Relaxed surfaces of MgTa5N6 (P63/mmc)

Miller indices refer to the conventional cell with roughly a = 3.0 Å, c = 33.8 Å. A slab's termination, or an adsorbate's site, needn't be the most stable one. Unless it was free, the lattice is the bulk crystal's, which may come from another functional.

A (10-10) slab (10 Mg, 60 N and 50 Ta atoms, net moment 1.2 μB), relaxed in r2SCAN:
120
Lattice="2.9587 0 0 0 33.5215 0 0 0 28.5658" pbc="T T F"
Ta 1.479 22.279 7.406
Ta 1.479 25.141 7.381
Ta 1.479 28.003 7.406
Ta 1.479 19.424 7.484
Ta 1.479 30.858 7.484
N 0 18.119 8.037
N 0 32.163 8.037
N 0 23.706 8.241
N 0 26.576 8.241
N 0 20.879 8.254
N 0 29.403 8.254
Mg 1.479 16.793 8.982
Mg 1.479 33.489 8.982
N 0 1.317 9.774
N 0 15.444 9.774
Ta 0 22.272 9.932
Ta 0 25.141 9.913
Ta 0 28.01 9.932
Ta 0 19.401 9.966
Ta 0 30.882 9.966
N 0 3.998 10.411
N 0 6.912 10.39
N 0 9.848 10.39
N 0 12.762 10.411
Ta 1.479 2.533 10.587
Ta 1.479 14.228 10.587
N 1.479 18.073 10.759
N 1.479 20.841 10.793
N 1.479 23.708 10.763
N 1.479 26.574 10.763
N 1.479 29.441 10.793
N 1.479 32.21 10.759
Ta 1.479 5.5 11.042
Ta 1.479 8.38 10.987
Ta 1.479 11.261 11.042
Mg 0 16.779 11.613
Mg 0 33.503 11.613
N 1.479 1.511 12.357
N 1.479 15.25 12.357
Ta 1.479 19.371 12.52
Ta 1.479 22.261 12.461
Ta 1.479 25.141 12.456
Ta 1.479 28.021 12.461
Ta 1.479 30.912 12.52
N 1.479 6.962 12.728
N 1.479 9.799 12.728
N 1.479 4.181 12.801
N 1.479 12.58 12.801
N 0 20.835 13.325
N 0 23.715 13.286
N 0 26.568 13.286
N 0 29.447 13.325
N 0 18.059 13.442
N 0 32.223 13.442
Ta 0 2.689 13.507
Ta 0 14.072 13.507
Ta 0 5.537 13.587
Ta 0 8.38 13.568
Ta 0 11.224 13.587
Mg 1.479 0 14.283
Mg 1.479 16.761 14.283
Ta 0 22.297 14.979
Ta 0 25.141 14.998
Ta 0 27.985 14.979
N 0 1.298 15.124
N 0 15.462 15.124
Ta 0 19.45 15.059
Ta 0 30.832 15.059
N 0 4.075 15.241
N 0 12.686 15.241
N 0 6.954 15.279
N 0 9.807 15.279
N 1.479 20.942 15.765
N 1.479 23.723 15.838
N 1.479 26.56 15.838
N 1.479 29.34 15.765
Ta 1.479 2.61 16.045
Ta 1.479 14.151 16.045
Ta 1.479 5.5 16.104
Ta 1.479 8.38 16.11
Ta 1.479 11.261 16.104
N 1.479 18.271 16.208
N 1.479 32.011 16.208
Mg 0 0.019 16.952
Mg 0 16.742 16.952
Ta 1.479 22.26 17.524
Ta 1.479 28.022 17.524
Ta 1.479 25.141 17.579
N 1.479 1.312 17.806
N 1.479 4.08 17.773
N 1.479 6.948 17.803
N 1.479 9.813 17.803
N 1.479 12.68 17.773
N 1.479 15.449 17.806
Ta 1.479 19.294 17.979
Ta 1.479 30.988 17.979
N 0 20.759 18.155
N 0 23.673 18.175
N 0 26.609 18.175
N 0 29.523 18.155
Ta 0 2.64 18.6
Ta 0 5.511 18.634
Ta 0 11.25 18.634
Ta 0 14.121 18.6
Ta 0 8.38 18.653
N 0 18.078 18.791
N 0 32.204 18.791
Mg 1.479 0.032 19.584
Mg 1.479 16.728 19.584
N 0 4.119 20.312
N 0 6.945 20.325
N 0 9.816 20.325
N 0 12.642 20.312
N 0 1.359 20.529
N 0 15.402 20.529
Ta 1.479 2.664 21.082
Ta 1.479 14.097 21.082
Ta 1.479 5.518 21.16
Ta 1.479 8.38 21.185
Ta 1.479 11.242 21.16

A (0001) slab (4 Mg, 24 N and 20 Ta atoms, net moment 2 μB), relaxed in r2SCAN:
48
Lattice="2.9587 0 0 0 5.1247 0 0 0 48.4215" pbc="T T F"
Mg 0 0.001 7.641
N 1.479 4.294 8.776
N 0 1.628 8.879
Ta 0 3.355 10.017
Ta 1.479 0.88 10.079
N 1.479 4.26 11.531
N 0 1.723 11.566
Ta 0 3.419 12.942
Ta 1.479 0.854 12.955
N 0 1.71 14.394
N 1.479 4.269 14.393
Ta 1.479 0.854 15.828
Ta 0 3.417 15.827
N 0 1.708 17.261
N 1.479 4.27 17.26
Ta 1.479 0.854 18.709
Ta 0 3.416 18.708
N 0 1.708 20.114
N 1.479 4.27 20.114
Ta 1.479 0.854 21.591
Ta 0 3.416 21.591
N 0 1.708 22.873
N 1.479 4.271 22.873
Mg 0 0 24.211
Mg 1.479 2.562 24.211
N 1.479 0.854 25.548
N 0 3.416 25.548
Ta 0 1.708 26.83
Ta 1.479 4.271 26.83
N 1.479 0.854 28.308
N 0 3.417 28.308
Ta 0 1.708 29.713
Ta 1.479 4.271 29.713
N 1.479 0.854 31.16
N 0 3.417 31.161
Ta 0 1.709 32.593
Ta 1.479 4.27 32.595
N 1.479 0.853 34.027
N 0 3.418 34.028
Ta 0 1.709 35.467
Ta 1.479 4.268 35.48
N 1.479 0.84 36.855
N 0 3.427 36.89
Ta 0 1.683 38.343
Ta 1.479 4.332 38.405
N 1.479 0.934 39.543
N 0 3.393 39.646
Mg 1.479 2.562 40.781

A (10-11) slab (10 Mg, 60 N and 50 Ta atoms, net moment 3.5 μB), relaxed in r2SCAN with the first 43 atoms held:
120
Lattice="2.9587 0 0 1.4794 33.6193 0 0 0 28.127" pbc="T T F"
N 1.479 9.33 11.831
N 1.479 31.765 11.833
N 1.479 12.173 12.048
Ta 2.959 2.09 12.134
N 1.479 14.923 12.258
Ta 2.959 4.964 12.354
Ta 2.959 7.835 12.573
Ta 1.479 18.867 12.56
Ta 2.959 10.707 12.793
Ta 1.479 21.741 12.779
Mg 2.959 33.033 12.786
Ta 2.959 13.581 13.012
Ta 1.479 24.612 12.999
Ta 1.479 27.484 13.218
N 2.959 17.525 13.314
Ta 1.479 30.358 13.438
N 2.959 20.274 13.524
N 2.959 0.682 13.74
N 2.959 23.118 13.741
N 2.959 3.432 13.95
N 2.959 25.976 13.96
Mg 1.479 16.126 14.064
N 2.959 6.276 14.167
N 2.959 28.82 14.177
N 2.959 9.134 14.386
N 2.959 31.57 14.387
N 2.959 11.978 14.603
Ta 1.479 1.894 14.689
N 2.959 14.728 14.813
Ta 1.479 4.768 14.909
Ta 1.479 7.64 15.128
Ta 2.959 18.671 15.115
Ta 1.479 10.511 15.348
Ta 2.959 21.545 15.334
Mg 1.479 32.838 15.341
Ta 1.479 13.386 15.567
Ta 2.959 24.417 15.554
Ta 2.959 27.289 15.773
N 1.479 17.329 15.869
Ta 2.959 30.163 15.993
N 1.479 20.079 16.079
N 1.479 0.487 16.294
N 1.479 22.923 16.296
Ta 1.479 19.277 7.577
Ta 1.479 22.145 7.724
Mg 2.959 33.574 7.686
Ta 1.479 24.992 7.926
N 2.959 17.955 7.99
Ta 1.479 27.834 8.16
N 2.959 20.696 8.447
Ta 1.479 30.683 8.363
N 2.959 1.084 8.522
N 2.959 23.506 8.671
Mg 1.479 16.488 8.905
N 2.959 26.356 8.882
N 2.959 3.796 9.068
N 2.959 29.178 9.08
N 2.959 31.939 9.137
N 2.959 6.657 9.286
Ta 1.479 2.322 9.441
N 2.959 9.528 9.5
N 2.959 15.151 9.63
N 2.959 12.4 9.727
Ta 1.479 5.185 9.793
Ta 1.479 8.05 9.986
Ta 2.959 19.1 10.031
Ta 1.479 10.912 10.225
Ta 2.959 21.955 10.245
Mg 1.479 33.248 10.198
Ta 1.479 13.814 10.326
Ta 2.959 24.809 10.457
N 1.479 17.737 10.706
Ta 2.959 27.67 10.682
Ta 2.959 30.533 10.888
N 1.479 20.475 10.984
N 1.479 0.925 11.073
N 1.479 23.319 11.194
N 1.479 3.626 11.416
N 1.479 26.169 11.409
Mg 2.959 16.332 11.486
N 1.479 6.475 11.628
N 1.479 29.018 11.628
N 1.479 3.246 16.486
N 1.479 25.774 16.494
Mg 2.959 15.925 16.642
N 1.479 28.606 16.624
N 1.479 6.093 16.712
N 1.479 8.94 16.931
N 1.479 11.782 17.142
N 1.479 31.262 17.144
Ta 2.959 1.743 17.206
Ta 2.959 4.604 17.443
N 1.479 14.519 17.422
Ta 2.959 7.454 17.673
Ta 1.479 18.45 17.802
Ta 2.959 10.305 17.883
Ta 1.479 21.355 17.905
Ta 2.959 13.158 18.096
Ta 1.479 24.23 18.139
Mg 2.959 32.619 18.151
Ta 1.479 27.105 18.328
N 2.959 19.864 18.4
N 2.959 17.11 18.499
N 2.959 22.739 18.624
N 2.959 25.623 18.825
Ta 1.479 30.062 18.9
N 2.959 3.107 19.017
N 2.959 0.38 19.058
N 2.959 28.446 19.065
N 2.959 5.908 19.233
Mg 1.479 15.777 19.222
N 2.959 8.756 19.458
N 2.959 31.082 19.6
Ta 1.479 1.595 19.668
N 2.959 11.563 19.677
Ta 1.479 4.426 19.964
N 2.959 14.303 20.147
Ta 1.479 7.266 20.198
Ta 1.479 10.118 20.402
Ta 1.479 12.985 20.547

A (10-12) slab (10 Mg, 60 N and 50 Ta atoms, net moment 4.1 μB), relaxed in r2SCAN:
120
Lattice="2.9587 0 0 0 33.911 0 0 0 31.8122" pbc="T T F"
Ta 1.479 21.632 7.72
Ta 1.479 24.56 8.002
N 0 20.307 8.287
Ta 1.479 27.433 8.39
N 0 23.041 8.597
Ta 1.479 30.253 8.83
N 0 25.898 8.963
N 0 28.71 9.404
Ta 0 18.623 9.646
N 0 31.472 9.556
N 1.479 17.251 10.006
Ta 0 21.443 10.129
Ta 0 24.263 10.484
N 1.479 19.926 10.721
Mg 1.479 32.656 10.658
Mg 0 15.729 10.767
Ta 0 27.105 10.878
N 1.479 22.744 11.143
N 1.479 14.219 11.346
Ta 0 29.944 11.292
N 1.479 25.563 11.512
N 0 33.888 11.619
N 1.479 28.397 11.922
Ta 1.479 18.234 12.129
Ta 0 13.054 12.242
N 1.479 31.15 12.255
Ta 1.479 1.077 12.581
N 0 2.557 12.583
Ta 1.479 21.065 12.623
N 0 16.821 12.692
N 0 5.444 12.946
Ta 1.479 23.911 13.011
N 0 19.547 13.224
N 0 8.348 13.31
Mg 0 32.319 13.264
Ta 1.479 3.956 13.406
Mg 1.479 15.466 13.401
Ta 1.479 26.764 13.389
N 0 11.285 13.529
N 0 22.374 13.645
Ta 1.479 6.819 13.726
Ta 1.479 29.622 13.825
N 0 13.991 13.954
N 0 25.206 14.017
Ta 1.479 9.673 14.095
N 1.479 33.731 14.198
N 0 28.057 14.431
Ta 1.479 12.51 14.652
Ta 0 17.861 14.657
N 0 30.797 14.908
N 1.479 2.413 14.974
Ta 0 20.707 15.14
N 1.479 5.187 15.269
N 1.479 16.452 15.293
Ta 0 0.838 15.485
Ta 0 23.547 15.529
N 1.479 8.026 15.64
N 1.479 19.208 15.765
Ta 0 3.656 15.933
Mg 0 15.019 15.906
Ta 0 26.383 15.879
Mg 1.479 31.975 15.906
N 1.479 10.831 16.048
N 1.479 22.013 16.172
Ta 0 6.492 16.283
Ta 0 29.201 16.327
N 1.479 13.586 16.519
N 1.479 24.851 16.543
Ta 0 9.332 16.673
N 1.479 27.625 16.839
N 0 33.153 16.904
Ta 0 12.178 17.155
Ta 1.479 17.529 17.16
N 0 1.981 17.382
N 1.479 30.218 17.614
Ta 1.479 20.366 17.717
N 0 4.833 17.795
N 0 16.048 17.858
Ta 1.479 0.417 17.987
Ta 1.479 23.219 18.086
N 0 7.665 18.167
N 0 18.754 18.283
Ta 1.479 3.275 18.424
Mg 1.479 14.572 18.412
Ta 1.479 26.083 18.407
N 0 21.69 18.502
Mg 0 31.631 18.548
N 0 10.492 18.588
Ta 1.479 6.128 18.801
N 0 24.595 18.867
N 0 13.218 19.12
Ta 1.479 8.973 19.189
N 0 27.482 19.229
Ta 1.479 28.962 19.231
Ta 0 16.985 19.57
N 1.479 32.8 19.557
Ta 1.479 11.804 19.684
N 1.479 1.642 19.89
N 0 30.061 20.193
N 1.479 4.475 20.301
Ta 0 0.095 20.52
N 1.479 15.82 20.466
N 1.479 7.295 20.669
Ta 0 2.933 20.934
Mg 0 14.31 21.045
N 1.479 10.113 21.091
Mg 1.479 31.293 21.155
Ta 0 5.776 21.328
Ta 0 8.595 21.683
N 1.479 12.788 21.806
Ta 0 11.415 22.166
N 0 32.477 22.256
N 0 1.329 22.408
N 0 4.141 22.85
Ta 1.479 33.696 22.982
N 0 6.997 23.216
Ta 1.479 2.606 23.423
N 0 9.732 23.525
Ta 1.479 5.479 23.81
Ta 1.479 8.406 24.092
